Relaxed structures from a DFT study of the etch step *NbOCl2 + *Cl → NbOCl3(g) (the Nb is an adatom, and takes Cl from the terrace) on Nb(110) with 0.8 Cl per nm² on its terrace

They can include metastable forms and reference structures, such as a clean host or a free molecule. Learned potentials proposed many of the starting structures, and made any amorphous part.

A slab (3 Cl, 65 Nb and 1 O atoms), relaxed in r2SCAN+rVV10 with the first 32 atoms held:
69
Lattice="11.4108 0 0 -3.8036 10.7582 0 0 0 22.5" pbc="T T F"
Nb 0.951 1.345 6
Nb 3.804 1.345 6
Nb 6.656 1.345 6
Nb 9.509 1.345 6
Nb 0 4.034 6
Nb 2.853 4.034 6
Nb 5.705 4.034 6
Nb 8.558 4.034 6
Nb -0.951 6.724 6
Nb 1.902 6.724 6
Nb 4.755 6.724 6
Nb 7.607 6.724 6
Nb -1.902 9.413 6
Nb 0.951 9.413 6
Nb 3.804 9.413 6
Nb 6.656 9.413 6
Nb 0 0 8.329
Nb 2.853 0 8.329
Nb 5.705 0 8.329
Nb 8.558 0 8.329
Nb -0.951 2.69 8.329
Nb 1.902 2.69 8.329
Nb 4.755 2.69 8.329
Nb 7.607 2.69 8.329
Nb -1.902 5.379 8.329
Nb 0.951 5.379 8.329
Nb 3.804 5.379 8.329
Nb 6.656 5.379 8.329
Nb -2.853 8.069 8.329
Nb 0 8.069 8.329
Nb 2.853 8.069 8.329
Nb 5.705 8.069 8.329
Nb 0.942 1.315 10.629
Nb -0.046 3.983 10.595
Nb 2.89 4.024 10.636
Nb -1.019 6.779 10.631
Nb 1.963 6.796 10.591
Nb -1.931 9.434 10.636
Nb 6.648 9.412 10.638
Nb 3.831 1.322 10.735
Nb 6.67 1.336 10.687
Nb 9.516 1.345 10.677
Nb 5.723 4.018 10.689
Nb 8.549 4.046 10.696
Nb 4.775 6.719 10.678
Nb 7.586 6.717 10.667
Nb 0.954 9.42 10.694
Nb 3.82 9.396 10.668
Nb 0.881 5.529 12.566
Nb -0.019 0.062 12.881
Nb 7.67 2.649 12.874
Nb 1.882 2.725 12.876
Nb 6.658 5.337 12.918
Nb 5.715 8.063 12.885
Nb 8.494 8.106 12.905
Nb -0.137 8.173 12.882
Nb 4.805 10.712 12.91
Nb 3.81 5.332 13.036
Nb 9.443 5.437 13.049
Nb -0.943 10.702 12.994
Nb 2.06 10.665 12.972
Nb 4.785 2.705 13.073
Nb -0.889 2.769 13.057
Nb 2.864 8.023 13.071
O 3.152 3.704 14.255
Nb 1.338 4.693 14.757
Cl 4.363 0.848 14.854
Cl -1.051 4.157 15.306
Cl 3.09 6.558 15.288

A slab (3 Cl, 65 Nb and 1 O atoms), relaxed in r2SCAN+rVV10 with the first 32 atoms held:
69
Lattice="11.4108 0 0 -3.8036 10.7582 0 0 0 22.5" pbc="T T F"
Nb 0.951 1.345 6
Nb 3.804 1.345 6
Nb 6.656 1.345 6
Nb 9.509 1.345 6
Nb 0 4.034 6
Nb 2.853 4.034 6
Nb 5.705 4.034 6
Nb 8.558 4.034 6
Nb -0.951 6.724 6
Nb 1.902 6.724 6
Nb 4.755 6.724 6
Nb 7.607 6.724 6
Nb -1.902 9.413 6
Nb 0.951 9.413 6
Nb 3.804 9.413 6
Nb 6.656 9.413 6
Nb 0 0 8.329
Nb 2.853 0 8.329
Nb 5.705 0 8.329
Nb 8.558 0 8.329
Nb -0.951 2.69 8.329
Nb 1.902 2.69 8.329
Nb 4.755 2.69 8.329
Nb 7.607 2.69 8.329
Nb -1.902 5.379 8.329
Nb 0.951 5.379 8.329
Nb 3.804 5.379 8.329
Nb 6.656 5.379 8.329
Nb -2.853 8.069 8.329
Nb 0 8.069 8.329
Nb 2.853 8.069 8.329
Nb 5.705 8.069 8.329
Nb 0.946 1.318 10.619
Nb -0.048 3.974 10.596
Nb 2.895 4.029 10.641
Nb -1.017 6.772 10.627
Nb 1.959 6.794 10.592
Nb -1.919 9.434 10.642
Nb 6.645 9.412 10.64
Nb 3.825 1.327 10.68
Nb 6.67 1.333 10.678
Nb 9.528 1.335 10.668
Nb 5.732 4.011 10.749
Nb 8.553 4.039 10.729
Nb 4.774 6.716 10.698
Nb 7.589 6.727 10.66
Nb 0.946 9.424 10.66
Nb 3.801 9.403 10.673
Nb 0.883 5.528 12.565
Nb 0.011 0.052 12.888
Nb 7.704 2.546 12.947
Nb 1.932 2.696 12.892
Nb 5.686 8.08 12.88
Nb 8.48 8.094 12.901
Nb -0.122 8.197 12.904
Nb -0.9 10.732 12.897
Nb 1.978 10.708 12.912
Nb 4.807 10.72 12.906
Nb -0.869 2.724 13.034
Nb 3.776 5.36 13.033
Nb 6.695 5.394 12.998
Nb 9.461 5.464 13.02
Nb 4.766 2.648 13.072
Nb 2.803 8.048 13.074
O 3.166 3.721 14.263
Nb 1.318 4.678 14.756
Cl 6.4 3.696 14.866
Cl -1.088 4.13 15.257
Cl 3.061 6.573 15.274

A slab (3 Cl, 65 Nb and 1 O atoms), relaxed in r2SCAN+rVV10 with the first 32 atoms held:
69
Lattice="11.4108 0 0 -3.8036 10.7582 0 0 0 22.5" pbc="T T F"
Nb 0.951 1.345 6
Nb 3.804 1.345 6
Nb 6.656 1.345 6
Nb 9.509 1.345 6
Nb 0 4.034 6
Nb 2.853 4.034 6
Nb 5.705 4.034 6
Nb 8.558 4.034 6
Nb -0.951 6.724 6
Nb 1.902 6.724 6
Nb 4.755 6.724 6
Nb 7.607 6.724 6
Nb -1.902 9.413 6
Nb 0.951 9.413 6
Nb 3.804 9.413 6
Nb 6.656 9.413 6
Nb 0 0 8.329
Nb 2.853 0 8.329
Nb 5.705 0 8.329
Nb 8.558 0 8.329
Nb -0.951 2.69 8.329
Nb 1.902 2.69 8.329
Nb 4.755 2.69 8.329
Nb 7.607 2.69 8.329
Nb -1.902 5.379 8.329
Nb 0.951 5.379 8.329
Nb 3.804 5.379 8.329
Nb 6.656 5.379 8.329
Nb -2.853 8.069 8.329
Nb 0 8.069 8.329
Nb 2.853 8.069 8.329
Nb 5.705 8.069 8.329
Nb 3.746 1.277 10.608
Nb 6.723 1.322 10.598
Nb 2.812 4.042 10.622
Nb 5.738 4.085 10.592
Nb -0.963 6.711 10.641
Nb 4.77 6.75 10.622
Nb 0.929 1.352 10.694
Nb 9.524 1.355 10.668
Nb 8.551 4.024 10.702
Nb -0.025 4.054 10.688
Nb 7.606 6.725 10.665
Nb 1.876 6.753 10.7
Nb -1.888 9.421 10.696
Nb 0.956 9.412 10.709
Nb 3.815 9.391 10.668
Nb 6.673 9.414 10.659
Nb 4.786 2.563 12.584
Nb 0.019 0.014 12.887
Nb 10.414 2.738 12.911
Nb 3.77 5.377 12.872
Nb 9.46 5.435 12.894
Nb 5.721 7.983 12.88
Nb 2.844 8.109 12.928
Nb 8.544 8.089 12.891
Nb 4.812 10.739 12.895
Nb 1.878 2.734 13.037
Nb 6.564 5.315 13.047
Nb 0.901 5.391 13.001
Nb -0.098 8.028 12.97
Nb 2.068 10.734 12.955
Nb 2.871 0.049 13.123
Nb 7.622 2.632 13.052
O 2.481 4.413 14.245
Nb 4.299 3.439 14.772
Cl 0.875 9.478 14.81
Cl 2.529 1.591 15.305
Cl 6.708 3.948 15.299

A molecule (3 Cl, 1 Nb and 1 O atoms), relaxed in r2SCAN+rVV10:
5
pbc="F F F"
Nb -0.043 0.033 -0.057
O -0.967 0.738 -1.276
Cl 1.747 1.395 0.327
Cl -1.36 -0.145 1.797
Cl 0.623 -2.021 -0.792

A slab (3 Cl, 65 Nb and 1 O atoms), relaxed in r2SCAN+rVV10 with the first 32 atoms held:
69
Lattice="11.4108 0 0 -3.8036 10.7582 0 0 0 22.5" pbc="T T F"
Nb 0.951 1.345 6
Nb 3.804 1.345 6
Nb 6.656 1.345 6
Nb 9.509 1.345 6
Nb 0 4.034 6
Nb 2.853 4.034 6
Nb 5.705 4.034 6
Nb 8.558 4.034 6
Nb -0.951 6.724 6
Nb 1.902 6.724 6
Nb 4.755 6.724 6
Nb 7.607 6.724 6
Nb -1.902 9.413 6
Nb 0.951 9.413 6
Nb 3.804 9.413 6
Nb 6.656 9.413 6
Nb 0 0 8.329
Nb 2.853 0 8.329
Nb 5.705 0 8.329
Nb 8.558 0 8.329
Nb -0.951 2.69 8.329
Nb 1.902 2.69 8.329
Nb 4.755 2.69 8.329
Nb 7.607 2.69 8.329
Nb -1.902 5.379 8.329
Nb 0.951 5.379 8.329
Nb 3.804 5.379 8.329
Nb 6.656 5.379 8.329
Nb -2.853 8.069 8.329
Nb 0 8.069 8.329
Nb 2.853 8.069 8.329
Nb 5.705 8.069 8.329
Nb 0.944 1.354 10.628
Nb 9.502 1.353 10.605
Nb 8.55 4.009 10.628
Nb 1.905 6.707 10.637
Nb 3.813 9.415 10.647
Nb 6.656 9.433 10.625
Nb 3.807 1.348 10.678
Nb 6.651 1.332 10.663
Nb 0.005 4.043 10.69
Nb 2.88 4.014 10.697
Nb 5.713 4.017 10.68
Nb -0.978 6.734 10.684
Nb 4.8 6.698 10.668
Nb 7.615 6.723 10.667
Nb -1.923 9.433 10.671
Nb 0.946 9.436 10.653
Nb 2.952 8.077 12.835
Nb 8.571 0.031 12.863
Nb 11.362 0.045 12.899
Nb 2.734 0.111 12.91
Nb 1.925 2.648 12.946
Nb 4.838 2.614 12.948
Nb 7.618 2.634 12.898
Nb 10.417 2.669 12.874
Nb 6.767 5.298 12.915
Nb 9.455 5.371 12.928
Nb 5.803 8.066 12.931
Nb 8.438 8.152 12.927
Nb 3.904 5.306 13.041
Nb 0.91 5.373 12.953
Nb -0.034 8.199 12.957
Nb 1.875 10.644 13.04
O 1.51 8.928 14.285
Nb 1.837 6.923 14.841
Cl -0.683 6.517 14.936
Cl 2.353 4.359 14.996
Cl 4.361 7.117 14.958

A slab (3 Cl, 65 Nb and 1 O atoms), relaxed in r2SCAN+rVV10 with the first 32 atoms held:
69
Lattice="11.4108 0 0 -3.8036 10.7582 0 0 0 22.5" pbc="T T F"
Nb 0.951 1.345 6
Nb 3.804 1.345 6
Nb 6.656 1.345 6
Nb 9.509 1.345 6
Nb 0 4.034 6
Nb 2.853 4.034 6
Nb 5.705 4.034 6
Nb 8.558 4.034 6
Nb -0.951 6.724 6
Nb 1.902 6.724 6
Nb 4.755 6.724 6
Nb 7.607 6.724 6
Nb -1.902 9.413 6
Nb 0.951 9.413 6
Nb 3.804 9.413 6
Nb 6.656 9.413 6
Nb 0 0 8.329
Nb 2.853 0 8.329
Nb 5.705 0 8.329
Nb 8.558 0 8.329
Nb -0.951 2.69 8.329
Nb 1.902 2.69 8.329
Nb 4.755 2.69 8.329
Nb 7.607 2.69 8.329
Nb -1.902 5.379 8.329
Nb 0.951 5.379 8.329
Nb 3.804 5.379 8.329
Nb 6.656 5.379 8.329
Nb -2.853 8.069 8.329
Nb 0 8.069 8.329
Nb 2.853 8.069 8.329
Nb 5.705 8.069 8.329
Nb 9.5 1.32 10.629
Nb 2.856 4.017 10.638
Nb 4.765 6.725 10.648
Nb 7.607 6.743 10.625
Nb -1.909 9.422 10.628
Nb 6.649 9.422 10.605
Nb 3.831 1.324 10.697
Nb 6.664 1.328 10.679
Nb 0.956 1.353 10.691
Nb -0.026 4.044 10.685
Nb 5.751 4.009 10.667
Nb 8.567 4.034 10.665
Nb -0.971 6.743 10.67
Nb 1.898 6.746 10.653
Nb 0.955 9.416 10.677
Nb 3.798 9.401 10.663
Nb 3.904 5.387 12.835
Nb 7.719 2.609 12.914
Nb 10.405 2.682 12.929
Nb 6.755 5.377 12.931
Nb 9.388 5.463 12.927
Nb 5.718 8.098 12.863
Nb 8.509 8.115 12.899
Nb -0.117 8.181 12.908
Nb -0.926 10.717 12.946
Nb 1.987 10.684 12.948
Nb 4.763 10.703 12.899
Nb 7.565 10.737 12.874
Nb 4.856 2.617 13.042
Nb 1.862 2.684 12.953
Nb 0.916 5.51 12.958
Nb 2.826 7.955 13.04
O 2.461 6.239 14.284
Nb 2.786 4.234 14.842
Cl 0.267 3.829 14.936
Cl 3.305 1.67 14.996
Cl 5.311 4.428 14.959

A slab (3 Cl, 65 Nb and 1 O atoms), relaxed in r2SCAN+rVV10 with the first 32 atoms held:
69
Lattice="11.4108 0 0 -3.8036 10.7582 0 0 0 22.5" pbc="T T F"
Nb 0.951 1.345 6
Nb 3.804 1.345 6
Nb 6.656 1.345 6
Nb 9.509 1.345 6
Nb 0 4.034 6
Nb 2.853 4.034 6
Nb 5.705 4.034 6
Nb 8.558 4.034 6
Nb -0.951 6.724 6
Nb 1.902 6.724 6
Nb 4.755 6.724 6
Nb 7.607 6.724 6
Nb -1.902 9.413 6
Nb 0.951 9.413 6
Nb 3.804 9.413 6
Nb 6.656 9.413 6
Nb 0 0 8.329
Nb 2.853 0 8.329
Nb 5.705 0 8.329
Nb 8.558 0 8.329
Nb -0.951 2.69 8.329
Nb 1.902 2.69 8.329
Nb 4.755 2.69 8.329
Nb 7.607 2.69 8.329
Nb -1.902 5.379 8.329
Nb 0.951 5.379 8.329
Nb 3.804 5.379 8.329
Nb 6.656 5.379 8.329
Nb -2.853 8.069 8.329
Nb 0 8.069 8.329
Nb 2.853 8.069 8.329
Nb 5.705 8.069 8.329
Nb 2.812 4.024 10.62
Nb 5.701 4.022 10.574
Nb -1.909 9.428 10.609
Nb 0.942 9.42 10.65
Nb 6.68 9.414 10.643
Nb 0.962 1.349 10.665
Nb 3.8 1.335 10.668
Nb 6.699 1.319 10.694
Nb 9.531 1.328 10.664
Nb 0.001 4.031 10.662
Nb 8.598 4.014 10.657
Nb -0.971 6.727 10.663
Nb 1.876 6.747 10.681
Nb 7.604 6.737 10.67
Nb 4.748 6.755 10.692
Nb 3.798 9.413 10.687
Nb 4.797 2.703 12.842
Nb 6.671 5.384 12.836
Nb -0.898 2.656 12.93
Nb 0.802 5.444 12.892
Nb 3.66 5.388 12.915
Nb -0.051 8.135 12.876
Nb -3.747 10.749 12.895
Nb -0.993 10.747 12.878
Nb 4.851 10.687 12.896
Nb 7.729 2.67 12.967
Nb 2.011 2.759 13.028
Nb -1.825 5.315 12.971
Nb 5.68 8.133 13.012
Nb 8.529 8.127 12.987
Nb 2.766 8.151 12.974
Nb 1.919 10.721 12.968
O 3.491 3.709 14.28
Nb 5.385 4.377 14.827
Cl 8.025 6.392 14.843
Cl 6.183 1.938 14.959
Cl 4.359 6.869 14.998
